Relaxed structures from a DFT study of the reaction NH3(g) + C2H5* → NH2* + C2H6(g) (exchange with a surface group; the molecule's H atom bonds to the surface group's C atom, and the rest of the molecule stays on the surface) at a surface Ga atom on otherwise clean GaN(11-20)

They can include metastable forms and reference structures, such as a clean host or a free molecule. Learned potentials proposed many of the starting structures, and made any amorphous part.

A slab (C2Ga40H25N41), relaxed in r2SCAN+rVV10 with the first 32 atoms held:
108
Lattice="11.0051 0 0 0 10.3482 0 0 0 25" pbc="T T F"
H 3.844 2.071 6
H 9.347 2.071 6
H 1.658 4.658 6
H 7.161 4.658 6
H 3.844 7.245 6
H 9.347 7.245 6
H 1.658 9.832 6
H 7.161 9.832 6
H 1.394 2.281 6.458
H 6.897 2.281 6.458
H 4.109 4.868 6.458
H 9.611 4.868 6.458
H 1.394 7.455 6.458
H 6.897 7.455 6.458
H 4.109 10.042 6.458
H 9.611 10.042 6.458
Ga 0.917 0 7.284
Ga 6.42 0 7.284
N 0.917 1.949 7.284
N 6.42 1.949 7.284
Ga 4.585 2.587 7.284
Ga 10.088 2.587 7.284
N 4.585 4.536 7.284
N 10.088 4.536 7.284
Ga 0.917 5.174 7.284
Ga 6.42 5.174 7.284
N 0.917 7.123 7.284
N 6.42 7.123 7.284
Ga 4.585 7.761 7.284
Ga 10.088 7.761 7.284
N 4.585 9.71 7.284
N 10.088 9.71 7.284
Ga 3.649 0.023 8.869
Ga 9.146 0.026 8.868
N 3.686 1.971 8.887
N 9.188 1.972 8.889
Ga 1.857 2.615 8.867
Ga 7.357 2.621 8.871
N 1.821 4.561 8.891
N 7.307 4.564 8.905
Ga 3.655 5.207 8.871
Ga 9.138 5.2 8.868
N 3.69 7.149 8.896
N 9.186 7.145 8.888
Ga 1.859 7.786 8.869
Ga 7.353 7.784 8.873
N 1.817 9.733 8.889
N 7.32 9.732 8.885
Ga 4.61 2.61 10.443
Ga 0.893 5.203 10.446
Ga 0.9 0.029 10.45
Ga 6.414 0.025 10.455
N 0.933 1.982 10.455
N 6.444 1.979 10.459
Ga 10.097 2.615 10.456
N 4.577 4.56 10.467
N 10.063 4.565 10.457
Ga 6.418 5.21 10.513
N 0.92 7.153 10.455
N 6.437 7.153 10.451
Ga 4.606 7.792 10.479
Ga 10.083 7.789 10.46
N 4.572 9.744 10.45
N 10.07 9.741 10.456
N 3.666 1.97 12.05
Ga 3.663 5.235 12.042
Ga 3.664 0.006 12.095
Ga 9.148 0.013 12.097
N 9.177 1.961 12.071
Ga 1.853 2.615 12.085
Ga 7.363 2.625 12.101
N 1.844 4.563 12.06
N 7.302 4.561 12.115
Ga 9.121 5.189 12.093
N 9.166 7.137 12.075
N 3.662 7.154 12.063
Ga 1.854 7.785 12.07
Ga 7.306 7.758 12.128
N 1.833 9.731 12.06
N 7.344 9.715 12.051
Ga 6.229 0.099 13.412
Ga 0.74 0.159 13.423
Ga 4.784 2.655 13.413
Ga 10.27 2.733 13.435
Ga 0.714 5.32 13.397
Ga 10.261 7.905 13.435
N 6.442 1.917 13.633
N 4.592 4.528 13.614
N 10.071 4.543 13.638
N 6.392 7.141 13.634
Ga 4.688 7.853 13.592
N 4.553 9.731 13.65
N 10.087 9.717 13.649
N 0.944 1.969 13.651
N 0.947 7.131 13.668
Ga 6.526 5.272 13.824
H 4.083 4.762 14.464
H 2.501 7.303 14.87
N 3.475 7.432 15.214
H 7.302 3.557 15.566
C 7.156 4.639 15.581
H 8.132 5.098 15.762
H 3.735 6.669 15.831
H 3.503 8.293 15.753
H 5.193 4.554 16.546
C 6.167 5.043 16.676
H 6.001 6.127 16.678
H 6.512 4.773 17.679

A slab (C2Ga40H25N41), relaxed in r2SCAN+rVV10 with the first 32 atoms held:
108
Lattice="11.0051 0 0 0 10.3482 0 0 0 25" pbc="T T F"
H 3.844 2.071 6
H 9.347 2.071 6
H 1.658 4.658 6
H 7.161 4.658 6
H 3.844 7.245 6
H 9.347 7.245 6
H 1.658 9.832 6
H 7.161 9.832 6
H 1.394 2.281 6.458
H 6.897 2.281 6.458
H 4.109 4.868 6.458
H 9.611 4.868 6.458
H 1.394 7.455 6.458
H 6.897 7.455 6.458
H 4.109 10.042 6.458
H 9.611 10.042 6.458
Ga 0.917 0 7.284
Ga 6.42 0 7.284
N 0.917 1.949 7.284
N 6.42 1.949 7.284
Ga 4.585 2.587 7.284
Ga 10.088 2.587 7.284
N 4.585 4.536 7.284
N 10.088 4.536 7.284
Ga 0.917 5.174 7.284
Ga 6.42 5.174 7.284
N 0.917 7.123 7.284
N 6.42 7.123 7.284
Ga 4.585 7.761 7.284
Ga 10.088 7.761 7.284
N 4.585 9.71 7.284
N 10.088 9.71 7.284
Ga 3.649 0.023 8.869
Ga 9.145 0.026 8.868
N 3.685 1.971 8.887
N 9.187 1.972 8.889
Ga 1.856 2.615 8.866
Ga 7.357 2.622 8.871
N 1.822 4.561 8.889
N 7.306 4.565 8.909
Ga 3.656 5.207 8.871
Ga 9.136 5.2 8.866
N 3.69 7.149 8.896
N 9.186 7.146 8.887
Ga 1.859 7.787 8.868
Ga 7.353 7.783 8.875
N 1.817 9.733 8.889
N 7.319 9.731 8.886
Ga 0.9 0.03 10.45
Ga 4.609 2.609 10.442
Ga 0.891 5.204 10.441
N 4.573 9.743 10.45
Ga 6.415 0.024 10.456
N 0.931 1.983 10.453
N 6.444 1.978 10.459
Ga 10.095 2.615 10.456
N 4.579 4.558 10.465
N 10.061 4.565 10.452
Ga 6.419 5.209 10.523
N 0.92 7.154 10.454
N 6.439 7.152 10.455
Ga 4.608 7.792 10.478
Ga 10.083 7.791 10.459
N 10.069 9.743 10.456
N 3.661 1.966 12.046
Ga 3.661 5.237 12.034
Ga 3.664 0.003 12.095
Ga 9.147 0.013 12.099
N 9.176 1.962 12.074
Ga 1.849 2.615 12.083
Ga 7.361 2.625 12.102
N 1.845 4.563 12.05
N 7.304 4.56 12.133
Ga 9.122 5.193 12.087
N 9.168 7.141 12.073
N 3.665 7.156 12.061
Ga 1.857 7.789 12.067
Ga 7.307 7.753 12.134
N 1.832 9.734 12.06
N 7.343 9.713 12.055
Ga 6.227 0.101 13.412
Ga 0.738 0.162 13.424
Ga 4.775 2.658 13.407
Ga 10.267 2.739 13.439
Ga 0.723 5.328 13.386
Ga 10.265 7.906 13.434
N 6.431 1.921 13.629
N 4.581 4.529 13.602
N 10.083 4.554 13.62
N 6.4 7.123 13.642
Ga 4.697 7.843 13.592
N 4.556 9.722 13.647
N 10.087 9.717 13.65
N 0.941 1.972 13.651
N 0.953 7.137 13.667
Ga 6.527 5.252 13.856
H 4.075 4.761 14.454
H 2.495 7.322 14.857
N 3.468 7.445 15.209
H 7.994 2.762 15.468
C 6.922 4.633 15.706
H 3.501 8.316 15.732
H 3.705 6.691 15.845
H 9.03 4.145 15.859
H 5.975 4.186 16.042
C 8.064 3.683 16.056
H 7.033 5.566 16.272
H 8.034 3.394 17.112

A slab (Ga40H19N41), relaxed in r2SCAN+rVV10 with the first 32 atoms held:
100
Lattice="11.0051 0 0 0 10.3482 0 0 0 25" pbc="T T F"
H 3.844 2.071 6
H 9.347 2.071 6
H 1.658 4.658 6
H 7.161 4.658 6
H 3.844 7.245 6
H 9.347 7.245 6
H 1.658 9.832 6
H 7.161 9.832 6
H 1.394 2.281 6.458
H 6.897 2.281 6.458
H 4.109 4.868 6.458
H 9.611 4.868 6.458
H 1.394 7.455 6.458
H 6.897 7.455 6.458
H 4.109 10.042 6.458
H 9.611 10.042 6.458
Ga 0.917 0 7.284
Ga 6.42 0 7.284
N 0.917 1.949 7.284
N 6.42 1.949 7.284
Ga 4.585 2.587 7.284
Ga 10.088 2.587 7.284
N 4.585 4.536 7.284
N 10.088 4.536 7.284
Ga 0.917 5.174 7.284
Ga 6.42 5.174 7.284
N 0.917 7.123 7.284
N 6.42 7.123 7.284
Ga 4.585 7.761 7.284
Ga 10.088 7.761 7.284
N 4.585 9.71 7.284
N 10.088 9.71 7.284
Ga 3.647 0.021 8.872
Ga 9.15 0.025 8.87
N 3.685 1.971 8.89
N 9.189 1.972 8.89
Ga 1.856 2.613 8.87
Ga 7.359 2.612 8.869
N 1.816 4.56 8.895
N 7.318 4.557 8.889
Ga 3.647 5.21 8.867
Ga 9.148 5.204 8.867
N 9.185 7.147 8.888
N 3.693 7.151 8.898
Ga 1.86 7.785 8.873
Ga 7.353 7.79 8.872
N 1.815 9.733 8.89
N 7.319 9.735 8.888
Ga 6.407 5.214 10.447
Ga 0.907 0.025 10.46
Ga 6.404 0.024 10.456
N 0.934 1.98 10.457
N 6.437 1.978 10.456
Ga 4.599 2.605 10.454
Ga 10.1 2.614 10.457
N 4.572 4.558 10.465
N 10.065 4.565 10.456
Ga 0.896 5.206 10.458
N 0.926 7.153 10.456
N 6.433 7.155 10.453
Ga 4.594 7.794 10.502
Ga 10.092 7.79 10.459
N 4.568 9.745 10.455
N 10.072 9.742 10.455
Ga 3.629 5.244 12.032
Ga 9.153 0.021 12.095
N 3.665 1.961 12.068
N 9.172 1.968 12.067
Ga 1.847 2.603 12.098
Ga 7.353 2.593 12.098
N 7.32 4.541 12.061
N 1.834 4.553 12.079
Ga 9.146 5.201 12.092
N 9.149 7.144 12.061
N 3.675 7.156 12.077
Ga 1.86 7.779 12.097
Ga 7.315 7.795 12.113
N 1.833 9.728 12.068
N 7.34 9.735 12.057
Ga 3.669 10.33 12.12
Ga 0.74 0.142 13.443
Ga 6.224 0.099 13.436
Ga 10.267 2.73 13.441
Ga 0.719 5.327 13.439
Ga 6.313 5.381 13.425
Ga 10.244 7.913 13.43
Ga 4.762 2.634 13.451
N 4.61 4.514 13.621
N 10.061 4.541 13.642
N 0.905 7.137 13.641
N 6.404 7.168 13.643
N 10.071 9.725 13.648
N 6.442 1.932 13.652
N 0.932 1.957 13.652
N 4.566 9.71 13.666
Ga 4.591 7.812 13.773
H 4.146 5.018 14.409
N 3.688 6.807 15.112
H 2.702 7.059 15.133
H 4.054 6.981 16.043
